Relaxed structures: amorphous Mo73La27

A learned potential made each cell by melting and quenching, and DFT then relaxed it at 0 K.

A cell of the glass, with its volume free (La26Mo71), relaxed in r2SCAN:
97
Lattice="12.7331 0 0 0 12.7331 0 0 0 12.7331" pbc="T T T"
Mo 10.883 10.978 0.119
Mo 5.794 12.504 0.109
Mo 12.407 2.113 0.297
La 11.302 7.514 0.538
Mo 6.846 10.017 0.499
Mo 1.017 10.397 0.481
La 7.905 6.564 0.569
La 4.295 5.184 0.835
Mo 7.936 1.384 1.186
Mo 10.227 3.292 1.402
Mo 5.153 8.366 1.371
Mo 10.508 0.367 1.643
Mo 0.344 12.622 1.557
Mo 2.119 2.293 1.689
La 0.507 5.078 1.745
Mo 9.209 9.587 1.669
Mo 3.109 12.493 1.742
Mo 5.188 1.955 1.801
Mo 3.201 9.685 2.221
Mo 0.754 8.274 2.645
Mo 5.408 11.535 2.573
Mo 11.459 10.255 2.672
Mo 8.414 11.77 2.784
La 7.56 3.905 2.857
Mo 12.3 2.117 3.014
Mo 3.796 3.829 3.011
Mo 2.902 7.168 3.101
Mo 7.094 9.269 3.095
Mo 1.167 10.84 3.376
Mo 9.548 1.642 3.724
Mo 10.905 4.037 3.725
Mo 6.76 0.706 3.854
Mo 4.015 1.279 3.88
La 5.784 6.313 3.913
La 9.832 7.207 3.894
Mo 1.447 0.671 4.03
Mo 4.878 9.171 4.176
Mo 11.553 12.265 4.269
La 1.66 3.869 4.736
Mo 9.304 10.194 4.715
Mo 3.428 11.536 4.718
Mo 2.145 8.934 4.92
Mo 12.17 9.449 5.099
Mo 6.728 11.311 5.236
Mo 9.283 12.587 5.545
La 12.528 6.359 5.71
La 5.072 3.445 5.849
La 9.647 4.133 6.053
Mo 0.8 11.541 6.168
Mo 4.898 0.147 6.263
Mo 2.477 1.022 6.438
La 12.116 1.751 6.367
La 6.964 8.477 6.433
La 3.506 6.633 6.466
Mo 4.08 9.914 6.547
Mo 10.132 8.784 6.662
La 7.478 1.463 6.984
Mo 10.919 11.186 7.104
La 7.128 5.593 7.653
Mo 8.366 11.05 7.847
La 0.793 8.686 7.9
La 1.395 4.084 8.033
Mo 2.825 11.514 8.021
Mo 10.128 6.535 8.152
Mo 5.807 11.247 8.169
La 10.306 1.125 8.866
La 4.025 2.044 8.939
Mo 12.607 11.346 8.982
Mo 1.476 0.559 9.094
Mo 11.31 4.341 9.083
Mo 10.485 8.963 9.192
La 4.225 8.671 9.43
Mo 8.918 4.022 9.46
Mo 7.892 8.55 9.49
Mo 9.681 11.212 10.186
La 7.118 1.044 10.279
Mo 12.571 2.209 10.259
La 12.637 6.617 10.309
Mo 4.178 12.062 10.319
La 5.905 5.167 10.389
Mo 9.237 6.323 10.408
Mo 1.867 10.748 10.646
Mo 6.653 10.727 10.58
Mo 12.149 9.603 11.06
La 1.962 3.73 11.449
Mo 12.278 12.521 11.379
Mo 6.137 8.209 11.522
Mo 8.986 9.138 11.603
Mo 10.952 4.054 11.661
Mo 1.908 0.447 11.882
Mo 10.067 1.243 11.922
Mo 8.592 3.572 11.986
Mo 4.093 1.508 12.126
La 2.407 7.829 12.345
Mo 4.058 10.609 12.399
Mo 6.213 2.924 12.532
Mo 8.45 11.898 12.584

A cell of the glass, with its volume free (La28Mo75), relaxed in r2SCAN:
103
Lattice="13.0284 0 0 0 13.0284 0 0 0 13.0284" pbc="T T T"
Mo 2.68 6.337 0.289
Mo 11.522 7.664 0.296
Mo 5.775 3.269 0.379
Mo 2.556 9.374 0.404
Mo 0.338 5.543 0.453
Mo 11.08 0.356 0.706
La 0.975 13.022 0.714
Mo 10.824 4.809 0.758
Mo 7.008 7.322 0.843
Mo 12.972 9.871 0.873
Mo 8.026 4.45 1.353
Mo 3.711 12.057 1.419
Mo 7.283 1.508 1.495
Mo 3.117 3.613 1.468
Mo 10.717 10.98 1.52
Mo 9.762 2.407 1.626
Mo 5.003 5.454 1.63
Mo 6.277 12.049 1.583
Mo 5.245 9.771 1.811
Mo 0.842 7.899 2.034
Mo 8.209 9.831 1.977
Mo 9.37 6.988 2.166
Mo 4.506 1.396 2.3
La 0.077 2.987 2.279
Mo 3.799 7.731 2.326
Mo 8.774 12.728 2.61
Mo 12.04 6.082 2.825
Mo 2.626 10.172 2.823
Mo 11.018 8.692 2.946
Mo 1.989 5.831 3.071
Mo 5.868 3.502 3.174
Mo 6.497 7.888 3.184
Mo 10.152 4.325 3.467
Mo 7.561 5.533 3.756
La 11.271 0.789 3.933
Mo 6.639 0.661 3.963
Mo 8.271 2.636 4.028
Mo 3.268 3.796 4.005
La 2.098 0.58 4.148
La 12.895 10.727 4.106
Mo 4.694 11.884 4.108
Mo 6.984 10.657 4.177
Mo 9.73 10.881 4.175
Mo 4.642 6.089 4.432
Mo 2.166 8.112 4.565
Mo 4.712 9.04 4.646
Mo 8.629 8.339 4.651
Mo 12.823 7.396 4.859
Mo 10.38 6.393 5.032
Mo 4.615 1.755 5.169
La 13.022 4.19 5.339
Mo 2.854 10.495 5.404
Mo 8.62 12.852 5.551
Mo 5.833 4.247 5.71
Mo 10.74 8.941 5.885
Mo 6.552 7.265 6.04
Mo 8.33 5.243 6.09
Mo 6.174 12.619 6.415
La 10.291 2.593 6.465
La 2.414 5.768 6.499
Mo 10.701 11.673 6.597
Mo 5.738 10.159 6.821
Mo 8.259 10.285 6.772
La 3.158 2.669 7.116
La 7.168 2.117 7.187
La 0.31 9.298 7.357
Mo 9.046 7.914 7.609
La 3.493 12.373 7.614
Mo 5.416 5.791 7.739
La 12.834 12.798 7.694
La 3.514 8.471 7.884
La 11.576 6.188 8.055
Mo 6.727 8.311 8.532
Mo 10.59 9.603 8.712
La 9.378 12.887 8.946
La 8.328 5.265 9.182
La 12.159 3.132 9.294
La 6.227 11.931 9.588
La 1.903 5.369 9.652
La 5.389 3.321 9.862
Mo 8.471 9.795 9.968
Mo 5.021 6.542 10.123
Mo 5.243 9.332 10.311
La 1.725 1.494 10.41
Mo 10.314 7.787 10.677
La 2.194 11.18 10.746
Mo 7.483 7.627 11.047
La 0.682 7.967 11.212
Mo 11.698 0.783 11.251
Mo 11.511 5.351 11.275
La 11.627 10.93 11.29
La 8.961 2.836 11.632
Mo 3.914 4.75 11.903
Mo 6.571 5.381 12.094
La 4.623 1.113 12.243
Mo 1.465 3.737 12.201
Mo 4.503 10.769 12.29
La 8.537 12.425 12.335
Mo 12.132 2.776 12.413
Mo 9.192 6.145 12.405
Mo 4.733 7.779 12.515
Mo 6.88 9.778 12.479
Mo 9.332 9.003 12.919

A cell of the glass, with its volume free (La26Mo71), relaxed in r2SCAN:
97
Lattice="12.7953 0 0 0 12.7953 0 0 0 12.7953" pbc="T T T"
La 8.598 7.492 0.4
Mo 3.961 3.363 0.48
La 12.015 8.048 0.492
La 2.836 9.668 0.864
La 10.772 4.303 0.971
La 9.015 11.365 1.12
La 12.708 11.881 1.097
La 6.009 0.386 1.185
Mo 11.102 1.261 1.431
Mo 7.793 4.241 1.795
La 1.728 4.826 1.962
Mo 8.754 1.686 2.075
Mo 5.322 3.983 2.651
La 6.36 7.199 2.899
La 3.656 1.325 3.165
La 10.102 8.525 3.198
Mo 9.189 5.953 3.524
La 4.731 10.709 3.578
Mo 6.969 2.082 3.759
La 2.808 7.408 3.947
La 10.54 12.265 4.013
Mo 7.388 12.412 4.231
La 0.649 1.975 4.268
La 10.3 3.151 4.493
Mo 3.492 4.418 4.597
La 0.486 10.191 4.631
Mo 7.595 4.403 4.682
Mo 7.711 9.955 4.885
La 11.798 6.497 5.39
Mo 5.396 3.008 5.541
Mo 5.569 5.734 5.545
Mo 3.133 12.01 5.544
Mo 8.2 7.291 5.621
Mo 5.576 8.353 5.715
Mo 5.558 0.446 5.936
Mo 9.875 9.532 6.165
Mo 3.105 2.009 6.37
Mo 1.777 4.792 6.369
Mo 3.323 9.508 6.387
Mo 8.776 12.145 6.408
Mo 1.135 0.376 6.618
Mo 7.97 1.812 6.616
Mo 9.228 5.324 6.644
Mo 5.916 10.916 6.631
Mo 10.982 1.239 6.715
Mo 1.06 7.643 6.922
Mo 3.594 6.802 7.009
Mo 0.103 3.106 7.146
Mo 11.541 11.567 7.093
Mo 1.229 10.596 7.369
Mo 7.042 4.029 7.475
Mo 7.683 9.361 7.699
Mo 4.167 4.362 7.823
Mo 6.511 6.589 7.85
Mo 11.872 9.068 7.886
Mo 9.922 3.241 8.068
Mo 5.466 2.015 8.261
Mo 9.57 7.648 8.263
Mo 5.036 8.862 8.395
Mo 7.177 12.601 8.365
Mo 11.404 5.396 8.585
Mo 2.408 2.675 8.683
La 3.64 12.114 8.668
Mo 1.557 5.547 8.808
Mo 9.813 10.807 8.786
Mo 2.293 8.429 8.941
Mo 9.787 0.668 8.961
Mo 8.56 5.203 9.3
La 0.133 0.402 9.393
Mo 12.648 3.322 9.692
Mo 4.199 6.474 9.653
Mo 12.53 7.386 9.739
Mo 7.665 2.389 9.866
Mo 6.077 10.785 9.917
Mo 5.912 4.52 10.031
Mo 7.078 7.344 10.168
Mo 8.286 9.663 10.468
Mo 10.628 8.837 10.645
Mo 4.494 2.449 10.666
Mo 10.318 3.494 10.719
Mo 4.077 9.035 10.721
La 0.748 10.292 10.674
Mo 2.823 4.407 10.766
Mo 6.123 0.54 10.893
Mo 10.161 6.284 10.93
Mo 8.457 12.316 10.981
Mo 10.717 11.321 11.241
Mo 12.768 5.176 11.251
Mo 10.913 1.116 11.68
Mo 8.058 4.737 11.835
La 3.495 12.446 11.937
La 2.065 6.97 12.028
Mo 8.606 1.85 12.362
La 1.103 2.24 12.455
Mo 6.307 3.042 12.698
La 5.16 6.121 12.769
La 6.106 9.707 12.755

A cell of the glass, with its volume free (La28Mo75), relaxed in r2SCAN:
103
Lattice="13.0769 0 0 0 13.0769 0 0 0 13.0769" pbc="T T T"
Mo 7.777 1.56 0.177
Mo 10.671 2.012 0.249
Mo 7.702 5.585 0.242
Mo 10.89 12.129 0.301
La 1.006 2.339 0.36
Mo 5.969 3.418 0.42
Mo 4.859 5.78 0.464
Mo 10.615 6.257 0.488
Mo 12.837 7.946 0.557
Mo 8.738 8.047 0.92
Mo 2.416 7.107 1.136
Mo 4.441 8.626 1.087
Mo 0.491 5.462 1.157
Mo 6.634 9.903 1.332
Mo 9.057 10.72 1.283
Mo 3.933 11.232 1.253
Mo 1.739 9.735 1.351
Mo 6.339 12.384 1.359
Mo 1.02 12.446 1.608
Mo 3.317 4.357 1.695
Mo 8.719 3.581 1.774
Mo 11.246 3.876 1.916
Mo 8.929 0.335 1.998
Mo 11.896 0.732 2.031
La 3.801 1.17 2.008
Mo 6.578 7.224 2.138
Mo 12.302 10.69 2.157
Mo 10.913 8.498 2.542
Mo 6.411 4.607 2.684
Mo 9.129 6.084 2.854
Mo 11.871 6.079 3.233
Mo 4.234 6.55 3.219
Mo 0.55 8.541 3.329
Mo 10.183 1.858 3.49
La 0.64 2.952 3.483
Mo 8.5 8.985 3.539
Mo 2.215 11.249 3.546
Mo 10.163 11.636 3.539
Mo 1.548 6.093 3.559
La 6.681 1.779 3.652
Mo 3.191 8.783 3.709
Mo 4.818 11.446 3.695
Mo 7.332 11.54 3.69
Mo 5.848 8.96 4.019
Mo 7.028 6.175 4.518
La 12.66 0.047 4.836
Mo 11.262 9.816 4.91
La 3.81 4.053 5.059
La 9.894 4.104 5.133
Mo 9.059 0.132 5.208
Mo 9.735 7.402 5.173
Mo 12.483 7.444 5.277
La 3.001 0.524 5.654
Mo 2.007 7.196 5.665
Mo 8.386 10.358 5.788
Mo 7.373 8.048 6.142
La 1.155 10.246 6.168
La 6.554 0.212 6.537
La 4.9 10.569 6.547
La 0.216 4.45 6.643
La 4.637 7.06 6.602
Mo 10.732 11.663 6.553
La 6.547 3.969 6.919
Mo 9.914 8.99 7.36
La 9.721 1.924 7.904
La 9.113 6.022 8.263
La 12.581 7.183 8.272
La 12.895 0.875 8.429
Mo 11.949 10.325 8.358
La 3.032 4.459 8.984
La 8.822 11.725 8.96
La 3.738 0.856 9.116
La 2.666 8.266 9.053
La 6.897 8.753 9.136
Mo 11.403 4.304 9.284
La 1.648 11.444 9.66
Mo 10.144 8.814 9.952
Mo 0.513 4.327 10.157
La 6.691 1.514 10.383
La 5.777 5.204 10.483
Mo 12.919 8.936 10.659
Mo 11.339 11.264 10.682
Mo 1.898 1.715 10.768
Mo 11.895 2.247 10.777
Mo 11.382 6.553 11.084
Mo 10.002 0.579 11.298
La 9.121 3.902 11.296
Mo 1.048 6.802 11.433
La 5.239 10.737 11.362
Mo 8.792 7.114 11.45
Mo 3.793 7.17 11.551
Mo 8.422 9.913 11.793
Mo 12.83 0.168 11.869
Mo 3.987 2.837 12.032
Mo 2.323 9.239 12.073
Mo 12.216 4.439 12.341
Mo 2.424 4.794 12.258
Mo 4.717 0.485 12.363
Mo 6.389 7.848 12.406
Mo 7.996 12.306 12.38
Mo 0.041 10.679 12.516
Mo 2.402 12.225 12.484
Mo 10.778 9.168 12.691

A cell of the glass, with its volume free (La26Mo71), relaxed in r2SCAN:
97
Lattice="12.8089 0 0 0 12.8089 0 0 0 12.8089" pbc="T T T"
Mo 7.342 1.418 0.204
Mo 5.483 9.805 0.226
Mo 7.778 5.959 0.322
Mo 11.344 3.48 0.735
Mo 1.293 4.374 0.944
Mo 7.703 8.693 0.93
Mo 10.025 7.54 0.992
Mo 5.727 3.672 1.053
Mo 3.513 5.815 1.111
Mo 12.17 6.096 1.097
Mo 11.436 11.873 1.149
Mo 8.579 3.514 1.24
Mo 12.652 9.003 1.193
Mo 5.659 7.096 1.292
La 4.161 0.475 1.381
Mo 2.93 8.614 1.404
Mo 9.905 1.298 1.493
Mo 1.723 10.844 1.456
La 7.967 11.663 1.88
La 0.424 1.43 2.431
Mo 9.865 5.423 2.376
Mo 1.664 6.761 2.725
Mo 10.77 9.526 2.743
La 5.01 10.176 2.99
Mo 7.141 4.993 3.058
La 3.9 3.782 3.431
Mo 11.509 7.243 3.418
Mo 12.7 11.241 3.369
La 6.68 1.752 3.621
La 8.113 8.13 3.839
La 0.145 4.766 4.044
La 9.766 2.984 4.239
La 4.839 7.123 4.191
La 1.225 9.047 4.329
La 10.407 12.468 4.318
La 2.936 12.248 4.971
Mo 6.46 4.536 5.324
La 9.204 5.811 5.722
La 6.617 11.061 5.798
Mo 3.606 5.308 5.881
Mo 0.334 12.033 6.08
La 1.892 2.806 6.243
La 10.955 9.499 6.274
La 0.919 6.79 6.851
La 4.207 8.583 6.891
La 8.768 0.155 7.182
La 11.704 2.142 7.212
La 5.236 2.405 7.209
Mo 5.779 5.702 7.541
Mo 1.482 10.359 7.451
Mo 1.811 0.592 8.032
Mo 3.073 5.078 8.267
La 7.66 8.491 8.272
La 8.635 3.575 8.432
Mo 11.966 11.755 8.367
La 4.665 12.092 8.556
La 10.99 6.314 8.861
Mo 0.769 4.03 9.111
Mo 12.799 9.062 9.25
Mo 7.909 11.63 9.386
Mo 5.31 4.072 9.503
Mo 2.917 9.142 9.487
Mo 2.811 2.567 9.615
Mo 4.591 6.84 9.576
Mo 10.343 0.542 9.727
Mo 10.258 10.102 9.737
Mo 1.612 11.438 9.831
Mo 0.281 0.879 9.958
Mo 7.524 5.924 10.029
Mo 1.412 7.009 9.959
Mo 7.345 1.24 10.052
Mo 5.379 9.77 10.148
Mo 11.482 3.15 10.373
Mo 3.149 0.553 11.035
Mo 2.719 4.932 11.104
Mo 9.124 7.807 11.196
Mo 11.996 11.068 11.239
Mo 5.198 2.123 11.283
Mo 12.655 5.176 11.423
Mo 6.423 7.763 11.387
Mo 7.71 10.18 11.397
Mo 7.374 3.794 11.508
Mo 11.783 7.982 11.525
Mo 9.401 2.323 11.6
Mo 6.093 12.334 11.613
Mo 1.361 9.507 11.708
Mo 0.926 2.602 11.83
Mo 3.627 10.933 11.788
Mo 5.226 5.295 11.862
Mo 3.721 7.807 11.851
Mo 9.271 12.325 11.859
Mo 10.03 5.249 12.004
Mo 11.589 1 12.231
Mo 1.151 12.511 12.474
Mo 1.409 6.974 12.682
Mo 10.073 9.958 12.743
Mo 3.348 3.084 12.773

A cell of the glass, with its volume free (La28Mo75), relaxed in r2SCAN:
103
Lattice="13.0917 0 0 0 13.0917 0 0 0 13.0917" pbc="T T T"
Mo 6.433 1.063 0.047
La 10.987 5.302 0.003
La 7.884 6.674 0.312
Mo 12.223 2.379 0.4
Mo 12.343 9.695 0.397
Mo 8.242 9.928 0.928
Mo 5.67 11.614 0.949
La 0.702 6.822 1.146
Mo 8.473 12.666 1.195
Mo 4.195 1.255 1.491
La 2.068 3.921 1.479
Mo 10.545 8.149 1.501
Mo 2.958 12.153 1.57
Mo 0.908 1.021 1.659
La 5.849 3.878 1.678
Mo 1.878 9.639 1.723
Mo 12.77 11.837 1.8
Mo 11.019 0.618 1.899
La 9.065 2.846 1.9
Mo 5.955 8.745 1.918
Mo 10.16 10.763 2.466
Mo 6.521 0.756 2.73
La 12.287 3.817 3.119
Mo 9.158 5.788 3.062
Mo 12.665 9.507 3.08
Mo 7.058 10.934 3.109
Mo 8.66 8.387 3.272
Mo 4.13 9.843 3.27
Mo 6.745 6.223 3.441
Mo 2.603 1.472 3.489
La 3.812 6.588 3.512
Mo 11.325 6.921 3.651
Mo 1.569 11.516 3.667
Mo 4.495 12.484 3.807
Mo 8.893 13.019 3.776
Mo 0.004 0.626 4.14
Mo 11.306 11.846 4.447
Mo 6.336 8.404 4.511
Mo 10.809 1.725 4.692
La 1.26 8.001 4.743
Mo 10.974 9.02 4.931
La 4.659 2.761 4.977
Mo 10.295 4.56 5.15
La 7.968 3.11 5.215
Mo 8.6 10.596 5.23
Mo 6.863 0.05 5.368
Mo 2.253 0.356 5.648
Mo 5.871 10.714 5.599
Mo 3.158 10.764 5.63
Mo 0.313 10.832 5.818
La 0.848 3.379 5.891
Mo 11.911 6.308 6.026
Mo 4.085 8.45 6.218
Mo 9.607 0.246 6.28
La 8.895 7.154 6.312
Mo 12.456 0.157 6.575
La 5.436 5.954 6.637
Mo 4.718 12.918 6.724
Mo 10.674 10.912 6.878
Mo 12.223 8.592 7.255
Mo 6.492 9.011 7.317
Mo 3.25 1.941 7.661
La 10.814 3.108 7.71
Mo 1.981 9.408 7.712
La 1.341 6.114 7.808
Mo 2.169 12.148 7.792
La 6.454 2.19 8.146
Mo 4.644 10.423 8.238
Mo 0.874 1.317 8.27
La 7.566 11.926 8.363
Mo 12.971 11.111 8.57
La 11.014 6.284 9.236
Mo 4.27 12.764 9.335
La 10.948 0.205 9.45
La 3.922 4.593 9.365
La 10.075 9.798 9.4
Mo 0.39 8.606 9.556
La 3.907 7.924 9.866
La 7.233 7.916 9.856
Mo 3.368 1.805 10.208
Mo 2.473 10.654 10.279
Mo 1.31 12.987 10.376
La 0.213 3.272 10.501
Mo 6.271 0.645 10.817
Mo 5.389 10.802 11.003
La 7.155 3.822 11.141
Mo 1.022 6.532 11.075
Mo 12.548 10.691 11.125
Mo 11.979 7.846 11.685
La 9.433 1.638 11.846
Mo 2.487 4.198 11.77
Mo 7.674 11.71 11.921
Mo 3.879 12.736 12.044
Mo 1.652 8.82 12.055
Mo 9.781 9.18 12.208
Mo 4.524 2.86 12.276
Mo 12.482 0.2 12.405
Mo 6.455 9.068 12.383
Mo 2.083 1.411 12.563
Mo 1.351 11.538 12.724
Mo 10.453 11.632 12.745
La 4.248 6.622 12.982
Mo 3.772 9.959 13.008
